Relaxed crystal structures

SrCu2Al (R-3m), relaxed in r2SCAN:
{"group": "R-3m", "cell": {"a": 4.266, "c": 16.098}, "sites": [["Sr", "3a", 0, 0, 0], ["Al", "3b", 0, 0, 0.5], ["Cu", "6c", 0, 0, 0.187]]}

SrCu2Al2 (I4/mmm), relaxed in r2SCAN:
{"group": "I4/mmm", "cell": {"a": 4.178, "c": 10.954}, "sites": [["Sr", "2a", 0, 0, 0], ["Al", "4d", 0, 0.5, 0.25], ["Cu", "4e", 0, 0, 0.3774]]}

CaMgCu2Al2 (Cmmm), relaxed in PBEsol:
{"group": "Cmmm", "cell": {"a": 5.305, "b": 9.83, "c": 4.114}, "sites": [["Ca", "2a", 0, 0, 0], ["Mg", "2c", 0.5, 0, 0.5], ["Cu", "4i", 0, 0.3121, 0], ["Al", "4f", 0.25, 0.25, 0.5]]}

LiCaCu2Al2 (Cmmm), relaxed in PBEsol:
{"group": "Cmmm", "cell": {"a": 5.162, "b": 9.61, "c": 4.142}, "sites": [["Ca", "2a", 0, 0, 0], ["Li", "2c", 0.5, 0, 0.5], ["Cu", "4i", 0, 0.3106, 0], ["Al", "4f", 0.25, 0.25, 0.5]]}

LiCuAl (P3m1), relaxed in r2SCAN:
{"group": "P3m1", "cell": {"a": 4.165, "c": 5.224}, "sites": [["Li", "1a", 0, 0, 0], ["Al", "1b", "1/3", "2/3", 0.1982], ["Cu", "1c", "2/3", "1/3", 0.3621], ["Al", "1a", 0, 0, 0.5063], ["Cu", "1b", "1/3", "2/3", 0.69], ["Li", "1c", "2/3", "1/3", 0.857]]}

LiCuAl (P3m1), relaxed in PBEsol:
{"group": "P3m1", "cell": {"a": 4.153, "c": 5.206}, "sites": [["Li", "1a", 0, 0, 0], ["Al", "1b", "1/3", "2/3", 0.1931], ["Cu", "1c", "2/3", "1/3", 0.358], ["Al", "1a", 0, 0, 0.5076], ["Cu", "1b", "1/3", "2/3", 0.6865], ["Li", "1c", "2/3", "1/3", 0.8539]]}

LiCuAl (P-3m1), relaxed in r2SCAN:
{"group": "P-3m1", "cell": {"a": 4.182, "c": 5.352}, "sites": [["Li", "2d", "1/3", "2/3", 0.0906], ["Cu", "2c", 0, 0, 0.2607], ["Al", "2d", "1/3", "2/3", 0.599]]}

LiCuAl (P-3m1), relaxed in r2SCAN:
{"group": "P-3m1", "cell": {"a": 4.163, "c": 5.288}, "sites": [["Li", "2d", "1/3", "2/3", 0.0675], ["Al", "2c", 0, 0, 0.2599], ["Cu", "2d", "1/3", "2/3", 0.571]]}

Li2Cu2Al (R-3m), relaxed in r2SCAN:
{"group": "R-3m", "cell": {"a": 4.133, "c": 13.083}, "sites": [["Al", "3a", 0, 0, 0], ["Li", "6c", 0, 0, 0.2048], ["Cu", "6c", 0, 0, 0.3965]]}

LiCuAl (Imma), relaxed in r2SCAN:
{"group": "Imma", "cell": {"a": 5.199, "b": 4.971, "c": 6.885}, "sites": [["Li", "4e", 0, 0.25, 0.1297], ["Cu", "4b", 0, 0, 0.5], ["Al", "4d", 0.25, 0.25, 0.75]]}

LiCuAl (P-3m1), relaxed in r2SCAN:
{"group": "P-3m1", "cell": {"a": 4.255, "c": 4.972}, "sites": [["Li", "1a", 0, 0, 0], ["Li", "1b", 0, 0, 0.5], ["Cu", "2d", "1/3", "2/3", 0.1651], ["Al", "2d", "1/3", "2/3", 0.667]]}
